Relaxed structures: Pm-3m TmIn3(110) on I4/m Hf5Te4(100)

4 cells of TmIn3(110) on 3 of Hf5Te4(100), with [1-1-2] along [01-1]; the film is strained by +1.5% and +1.4% in the plane and −0.8% along its normal. The learned potential PET-MAD placed the film on the substrate, for up to three pairs of terminations. DFT then relaxed up to 6 Å on each side of the interface, with the rest of the substrate held and the rest of the film rigid, and the same atoms of each slab alone.

The interface (45 Hf, 48 In, 36 Te and 16 Tm atoms), relaxed in r2SCAN+rVV10:
145
Lattice="3.7734 10.664 0 -11.3203 0 0 0 0 43.2" pbc="T T F"
Te -7.546 0.591 6.947
Te -3.773 0.591 6.947
Te 0.001 0.591 6.947
Hf -5.661 9.455 8.193
Hf -1.888 9.455 8.193
Hf 1.885 9.455 8.193
Hf -9.434 1.829 8.777
Hf -5.661 1.829 8.777
Hf -1.887 1.829 8.777
Te -7.546 7.634 9.409
Te -3.773 7.634 9.409
Te 0.001 7.634 9.409
Hf -7.549 0.004 10.088
Hf -3.776 0.004 10.088
Hf -0.002 0.004 10.088
Te -7.547 3.125 10.534
Te -3.773 3.125 10.534
Te 0 3.125 10.534
Hf -5.659 8.607 11.436
Hf -1.886 8.607 11.436
Hf 1.888 8.607 11.436
Hf -9.432 1.445 12.043
Hf -5.659 1.445 12.043
Hf -1.885 1.445 12.043
Te -5.66 5.873 12.343
Te -1.887 5.873 12.343
Te 1.887 5.873 12.343
Te -7.547 10.116 13.071
Te -3.773 10.116 13.071
Te 0 10.116 13.071
Hf -7.547 3.924 13.338
Hf -3.773 3.924 13.338
Hf 0 3.924 13.338
Hf -7.547 7.357 13.956
Hf -3.773 7.357 13.956
Hf 0 7.357 13.956
Te -9.434 2.293 14.816
Te -5.66 2.293 14.816
Te -1.887 2.293 14.816
Hf -5.66 5.332 15.364
Hf -1.887 5.332 15.364
Hf 1.887 5.332 15.364
Te -5.66 8.371 15.912
Te -1.887 8.371 15.912
Te 1.887 8.371 15.912
Hf -7.547 3.307 16.772
Hf -3.773 3.307 16.772
Hf 0 3.307 16.772
Hf -7.547 6.74 17.389
Hf -3.773 6.74 17.389
Hf 0 6.74 17.389
Te -7.547 0.548 17.657
Te -3.773 0.548 17.657
Te 0 0.548 17.657
Te -9.438 4.763 18.414
Te -5.664 4.785 18.393
Te -1.874 4.779 18.407
Hf 1.923 9.255 18.629
Hf -5.691 9.221 18.673
Hf -1.868 9.226 18.658
Hf -5.681 2.063 19.296
Hf -9.484 2.03 19.385
Hf -1.823 2.028 19.367
Te -3.78 7.524 20.109
Te 0.097 7.594 20.101
Te -7.588 7.615 20.202
Hf -3.785 10.636 20.635
Hf 0.053 10.61 20.691
Hf 3.729 10.63 20.716
Te -3.746 3.004 21.289
Te -7.558 3.147 21.349
Te -0.029 2.777 21.757
Hf -1.872 8.644 21.848
Hf -5.551 8.722 21.988
Hf 1.809 8.677 22.204
Hf -5.685 1.201 22.51
Hf -9.047 1.201 22.82
Hf -2.378 1.111 23.02
In -6.607 6.426 23.439
Te -1.05 6.537 23.483
Te -7.464 10.098 23.663
Te -3.558 9.831 23.755
Tm -7.656 3.978 24.837
In -2.355 4.001 24.771
In 2 6.995 24.819
Tm -0.301 9.45 24.787
Tm -3.73 6.996 24.943
Tm -0.001 2.01 25.079
In -5.38 1.789 25.227
In -8.516 1.405 26.305
In 0.918 4.531 26.401
In -2.758 1.451 26.491
In -4.818 4.39 26.494
In -6.587 6.969 26.491
In 2.784 9.638 26.59
In -0.992 6.908 26.686
In -2.865 9.576 26.759
In -7.628 4.241 28.066
Tm -1.898 4.244 28.149
In -0.034 9.597 28.143
Tm -5.676 1.597 28.242
In 0.073 1.628 28.18
In -3.807 6.929 28.167
Tm 1.872 7.005 28.163
Tm -5.685 9.601 28.222
In -8.501 1.624 29.727
In -2.815 1.587 29.71
In -4.745 4.272 29.703
In 0.947 4.292 29.698
In -6.621 6.889 29.696
In -0.967 6.932 29.801
In -2.84 9.589 29.815
In 2.816 9.627 29.769
In -5.677 1.608 31.36
Tm -0.017 1.608 31.36
Tm -7.564 4.274 31.36
In -1.904 4.274 31.36
Tm -3.791 6.94 31.36
In 1.87 6.94 31.36
In -5.677 9.606 31.36
Tm -0.017 9.606 31.36
In -8.53 1.641 32.996
In -2.826 1.576 32.997
In 0.947 4.242 32.997
In -4.757 4.307 32.996
In -6.599 6.908 32.997
In -0.983 6.973 32.996
In -2.826 9.574 32.997
In 2.79 9.639 32.996
Tm -5.678 1.606 34.535
Tm -1.904 4.272 34.535
Tm 1.869 6.938 34.535
Tm -5.678 9.604 34.535
In -0.019 1.606 34.858
In -7.566 4.272 34.858
In -3.793 6.938 34.858
In -0.019 9.604 34.858
In -2.809 1.555 36.173
In -8.541 1.658 36.167
In 0.965 4.221 36.173
In -4.767 4.324 36.167
In -6.582 6.887 36.173
In -0.994 6.99 36.167
In -2.809 9.553 36.173
In 2.78 9.656 36.167

The strained slab of Pm-3m TmIn3(110) alone (48 In and 16 Tm atoms), relaxed in r2SCAN+rVV10:
64
Lattice="3.7734 10.664 0 -11.3203 0 0 0 0 25.6" pbc="T T F"
In -5.669 1.602 7.115
In -1.895 4.268 7.115
In 1.878 6.934 7.115
In -5.669 9.6 7.115
Tm -0.009 1.602 7.437
Tm -7.555 4.268 7.437
Tm -3.782 6.934 7.437
Tm -0.009 9.6 7.437
In -8.462 1.55 8.709
In -2.875 1.653 8.709
In -4.689 4.216 8.709
In 0.899 4.319 8.709
In -0.915 6.882 8.709
In -6.648 6.986 8.709
In 2.858 9.548 8.709
In -2.875 9.652 8.709
Tm -5.667 1.6 10.504
In -0.007 1.6 10.497
In -7.554 4.266 10.497
Tm -1.894 4.266 10.504
In -3.78 6.932 10.497
Tm 1.88 6.932 10.504
Tm -5.667 9.598 10.504
In -0.007 9.598 10.497
In -8.503 1.609 11.999
In -2.831 1.591 11.999
In -4.73 4.275 11.999
In 0.943 4.257 11.999
In -6.604 6.923 11.999
In -0.956 6.941 11.999
In -2.831 9.589 11.999
In 2.817 9.607 11.999
In -5.667 1.6 13.657
Tm -0.006 1.6 13.657
Tm -7.553 4.266 13.657
In -1.893 4.266 13.657
Tm -3.78 6.932 13.657
In 1.88 6.932 13.657
In -5.667 9.598 13.657
Tm -0.006 9.598 13.657
In -8.52 1.633 15.293
In -2.815 1.568 15.293
In 0.958 4.234 15.293
In -4.746 4.299 15.293
In -6.589 6.9 15.293
In -0.973 6.965 15.293
In -2.815 9.566 15.293
In 2.801 9.631 15.293
Tm -5.667 1.598 16.832
Tm -1.893 4.264 16.832
Tm 1.88 6.93 16.832
Tm -5.667 9.596 16.832
In -0.009 1.597 17.154
In -7.556 4.263 17.154
In -3.782 6.929 17.154
In -0.009 9.595 17.154
In -2.798 1.547 18.47
In -8.53 1.649 18.464
In 0.975 4.213 18.47
In -4.756 4.315 18.464
In -6.571 6.879 18.47
In -0.983 6.981 18.464
In -2.798 9.545 18.47
In 2.79 9.647 18.464

The interface (45 Hf, 48 In, 36 Te and 16 Tm atoms), relaxed in r2SCAN+rVV10:
145
Lattice="3.7734 10.664 0 -11.3203 0 0 0 0 43.2" pbc="T T F"
Te -7.546 0.591 7.045
Te -3.773 0.591 7.045
Te 0.001 0.591 7.045
Hf -5.661 9.455 8.291
Hf -1.888 9.455 8.291
Hf 1.885 9.455 8.291
Hf -9.434 1.829 8.875
Hf -5.661 1.829 8.875
Hf -1.887 1.829 8.875
Te -7.546 7.634 9.506
Te -3.773 7.634 9.506
Te 0.001 7.634 9.506
Hf -7.549 0.004 10.186
Hf -3.776 0.004 10.186
Hf -0.002 0.004 10.186
Te -7.547 3.125 10.632
Te -3.773 3.125 10.632
Te 0 3.125 10.632
Hf -5.659 8.607 11.534
Hf -1.886 8.607 11.534
Hf 1.888 8.607 11.534
Hf -9.432 1.445 12.141
Hf -5.659 1.445 12.141
Hf -1.885 1.445 12.141
Te -5.66 5.873 12.441
Te -1.887 5.873 12.441
Te 1.887 5.873 12.441
Te -7.547 10.116 13.169
Te -3.773 10.116 13.169
Te 0 10.116 13.169
Hf -7.547 3.924 13.436
Hf -3.773 3.924 13.436
Hf 0 3.924 13.436
Hf -7.547 7.357 14.053
Hf -3.773 7.357 14.053
Hf 0 7.357 14.053
Te -9.434 2.293 14.913
Te -5.66 2.293 14.913
Te -1.887 2.293 14.913
Hf -5.66 5.332 15.462
Hf -1.887 5.332 15.462
Hf 1.887 5.332 15.462
Te -5.66 8.371 16.01
Te -1.887 8.371 16.01
Te 1.887 8.371 16.01
Hf -7.547 3.307 16.87
Hf -3.773 3.307 16.87
Hf 0 3.307 16.87
Hf -7.547 6.74 17.487
Hf -3.773 6.74 17.487
Hf 0 6.74 17.487
Te -7.547 0.548 17.754
Te -3.773 0.548 17.754
Te 0 0.548 17.754
Te -9.423 4.787 18.481
Te -5.659 4.784 18.492
Te -1.896 4.779 18.489
Hf -1.886 9.239 18.775
Hf 1.901 9.223 18.783
Hf -5.679 9.255 18.764
Hf -9.396 2.045 19.359
Hf -5.665 2.033 19.406
Hf -1.918 2.029 19.361
Te -3.789 7.615 20.231
Te -0.011 7.559 20.243
Te -7.528 7.604 20.303
Hf -7.493 0.007 20.811
Hf -0.006 0.005 20.774
Hf -0.052 10.661 20.772
Te 0.014 3.148 21.201
Te -7.529 3.034 21.424
Te -3.798 3.008 21.422
Hf -1.872 8.545 22.197
Hf 1.802 8.636 22.166
Hf -5.593 8.736 22.168
Hf -9.57 1.344 22.733
Hf -1.687 1.458 22.726
In -2.888 5.884 23.12
Hf -5.735 1.708 23.269
In -8.975 6.055 23.555
Te -0.035 10.268 23.659
Te -3.68 10.087 23.815
Te -7.618 10.077 23.859
In 0.502 4.003 24.352
In -0.472 7.098 24.483
In -4.975 4.448 24.577
In -6.376 7.059 24.588
In -8.385 2.248 25.135
In -2.956 2.319 25.136
Tm -3.632 7.389 26.156
Tm -0.059 1.713 26.29
In -1.788 4.771 26.288
In -5.69 1.865 26.419
In 1.908 7.303 26.376
Tm -7.505 4.756 26.528
In -5.567 9.933 26.493
Tm 0.016 9.973 26.59
In -4.622 4.589 27.856
In 0.93 4.596 27.876
In -6.513 7.316 27.94
In -2.823 9.95 27.929
In 2.879 9.855 27.919
In -0.914 7.298 27.958
In -2.782 1.947 28.08
In -8.495 1.972 28.085
In 0.019 1.943 29.544
In -3.746 7.267 29.517
Tm -5.628 1.958 29.597
In -7.485 4.629 29.627
Tm -1.853 4.624 29.577
Tm 1.926 7.254 29.587
Tm -5.633 9.936 29.665
In 0.039 9.938 29.667
In -8.45 1.934 31.198
In -2.79 1.934 31.198
In -4.677 4.6 31.198
In 0.984 4.6 31.198
In -6.563 7.266 31.198
In -0.903 7.266 31.198
In -2.79 9.932 31.198
In 2.87 9.932 31.198
In -5.62 1.934 32.778
Tm 0.042 1.933 32.756
Tm -7.505 4.599 32.756
In -1.846 4.6 32.778
Tm -3.732 7.265 32.756
In 1.927 7.266 32.778
In -5.62 9.932 32.778
Tm 0.042 9.931 32.756
In -2.758 1.888 34.538
In -8.487 1.983 34.541
In -4.714 4.649 34.541
In 1.016 4.554 34.538
In -6.531 7.22 34.538
In -0.94 7.315 34.541
In -2.758 9.886 34.538
In 2.833 9.981 34.541
Tm -5.622 1.935 35.877
Tm -1.849 4.601 35.877
Tm 1.925 7.267 35.877
Tm -5.622 9.933 35.877
In 0.037 1.936 36.102
In -7.51 4.602 36.102
In -3.737 7.268 36.102
In 0.037 9.934 36.102

The strained slab of Pm-3m TmIn3(110) alone (48 In and 16 Tm atoms), relaxed in r2SCAN+rVV10:
64
Lattice="3.7734 10.664 0 -11.3203 0 0 0 0 25.6" pbc="T T F"
In -8.486 1.915 7.156
In -2.834 1.927 7.157
In -4.712 4.581 7.156
In 0.939 4.593 7.157
In -0.939 7.247 7.156
In -6.608 7.259 7.157
In -2.834 9.925 7.157
In 2.835 9.913 7.156
In -5.661 1.922 8.432
In -1.888 4.588 8.432
In 1.885 7.254 8.432
In -5.661 9.92 8.432
Tm -0.001 1.922 8.806
Tm -7.548 4.588 8.806
Tm -3.774 7.254 8.806
Tm -0.001 9.92 8.806
In -8.46 1.877 10.316
In -2.863 1.967 10.316
In -4.686 4.543 10.316
In 0.91 4.633 10.316
In -0.913 7.208 10.316
In -6.636 7.299 10.316
In 2.861 9.874 10.316
In -2.863 9.965 10.316
Tm -5.661 1.922 11.939
In -0.001 1.922 11.918
In -7.548 4.588 11.918
Tm -1.888 4.588 11.939
In -3.775 7.254 11.918
Tm 1.886 7.254 11.939
Tm -5.661 9.92 11.939
In -0.001 9.92 11.918
In -8.492 1.922 13.561
In -2.832 1.922 13.561
In -4.719 4.588 13.561
In 0.941 4.588 13.561
In -6.605 7.254 13.561
In -0.945 7.254 13.561
In -2.832 9.92 13.561
In 2.828 9.92 13.561
In -5.662 1.922 15.141
Tm 0 1.921 15.119
Tm -7.547 4.587 15.119
In -1.888 4.588 15.141
Tm -3.774 7.253 15.119
In 1.885 7.254 15.141
In -5.662 9.92 15.141
Tm 0 9.919 15.119
In -2.8 1.876 16.901
In -8.529 1.971 16.904
In 0.974 4.542 16.901
In -4.756 4.637 16.904
In -6.573 7.208 16.901
In -0.982 7.303 16.904
In -2.8 9.874 16.901
In 2.791 9.969 16.904
Tm -5.664 1.923 18.239
Tm -1.891 4.589 18.239
Tm 1.882 7.255 18.239
Tm -5.664 9.921 18.239
In -0.005 1.924 18.465
In -7.552 4.59 18.465
In -3.779 7.256 18.465
In -0.005 9.922 18.465
